Relaxed crystal structures

ScTi6Sn4 (R-3m), relaxed in r2SCAN:
{"group": "R-3m", "cell": {"a": 5.774, "c": 22.599}, "sites": [["Sc", "3a", 0, 0, 0], ["Ti", "18h", 0.4952, 0.5048, 0.1051], ["Sn", "6c", 0, 0, 0.1257], ["Sn", "6c", 0, 0, 0.332]]}

ScTi6C3 (R-3m), relaxed in r2SCAN:
{"group": "R-3m", "cell": {"a": 3.099, "c": 51.378}, "sites": [["Sc", "3a", 0, 0, 0], ["Ti", "6c", 0, 0, 0.282], ["Ti", "6c", 0, 0, 0.4286], ["Ti", "6c", 0, 0, 0.1447], ["C", "6c", 0, 0, 0.0729], ["C", "3b", 0, 0, 0.5]]}

Li5Sc2Ti6C3 (R-3m), relaxed in r2SCAN:
{"group": "R-3m", "cell": {"a": 3.099, "c": 98.141}, "sites": [["Li", "3a", 0, 0, 0], ["Li", "6c", 0, 0, 0.3075], ["Li", "6c", 0, 0, 0.3853], ["Sc", "6c", 0, 0, 0.0796], ["Ti", "6c", 0, 0, 0.2272], ["Ti", "6c", 0, 0, 0.4625], ["Ti", "6c", 0, 0, 0.1552], ["C", "6c", 0, 0, 0.1176], ["C", "3b", 0, 0, 0.5]]}

Li5Sc2Ti6C3 (R-3m), relaxed in PBEsol:
{"group": "R-3m", "cell": {"a": 3.07, "c": 96.786}, "sites": [["Li", "3a", 0, 0, 0], ["Li", "6c", 0, 0, 0.3076], ["Li", "6c", 0, 0, 0.3851], ["Sc", "6c", 0, 0, 0.0798], ["Ti", "6c", 0, 0, 0.2275], ["Ti", "6c", 0, 0, 0.4626], ["Ti", "6c", 0, 0, 0.155], ["C", "6c", 0, 0, 0.1175], ["C", "3b", 0, 0, 0.5]]}

ScMg6Ti2C (P-3m1), relaxed in r2SCAN:
{"group": "P-3m1", "cell": {"a": 3.138, "c": 23.115}, "sites": [["Sc", "1a", 0, 0, 0], ["Mg", "2d", "1/3", "2/3", 0.1159], ["Mg", "2c", 0, 0, 0.2289], ["Mg", "2d", "1/3", "2/3", 0.3427], ["Ti", "2d", "1/3", "2/3", 0.5478], ["C", "1b", 0, 0, 0.5]]}

ScMg2Ti4C2 (R-3m), relaxed in r2SCAN:
{"group": "R-3m", "cell": {"a": 3.107, "c": 52.653}, "sites": [["Sc", "3a", 0, 0, 0], ["Mg", "6c", 0, 0, 0.2821], ["Ti", "6c", 0, 0, 0.4333], ["Ti", "6c", 0, 0, 0.1425], ["C", "6c", 0, 0, 0.2124]]}

LiScMg6Ti2C (P3m1), relaxed in r2SCAN:
{"group": "P3m1", "cell": {"a": 3.132, "c": 25.631}, "sites": [["C", "1a", 0, 0, 0], ["Ti", "1b", "1/3", "2/3", 0.0432], ["Mg", "1c", "2/3", "1/3", 0.1415], ["Mg", "1b", "1/3", "2/3", 0.2434], ["Mg", "1c", "2/3", "1/3", 0.3455], ["Sc", "1b", "1/3", "2/3", 0.4498], ["Li", "1c", "2/3", "1/3", 0.5557], ["Mg", "1b", "1/3", "2/3", 0.6544], ["Mg", "1c", "2/3", "1/3", 0.7565], ["Mg", "1b", "1/3", "2/3", 0.8585], ["Ti", "1c", "2/3", "1/3", 0.9568]]}
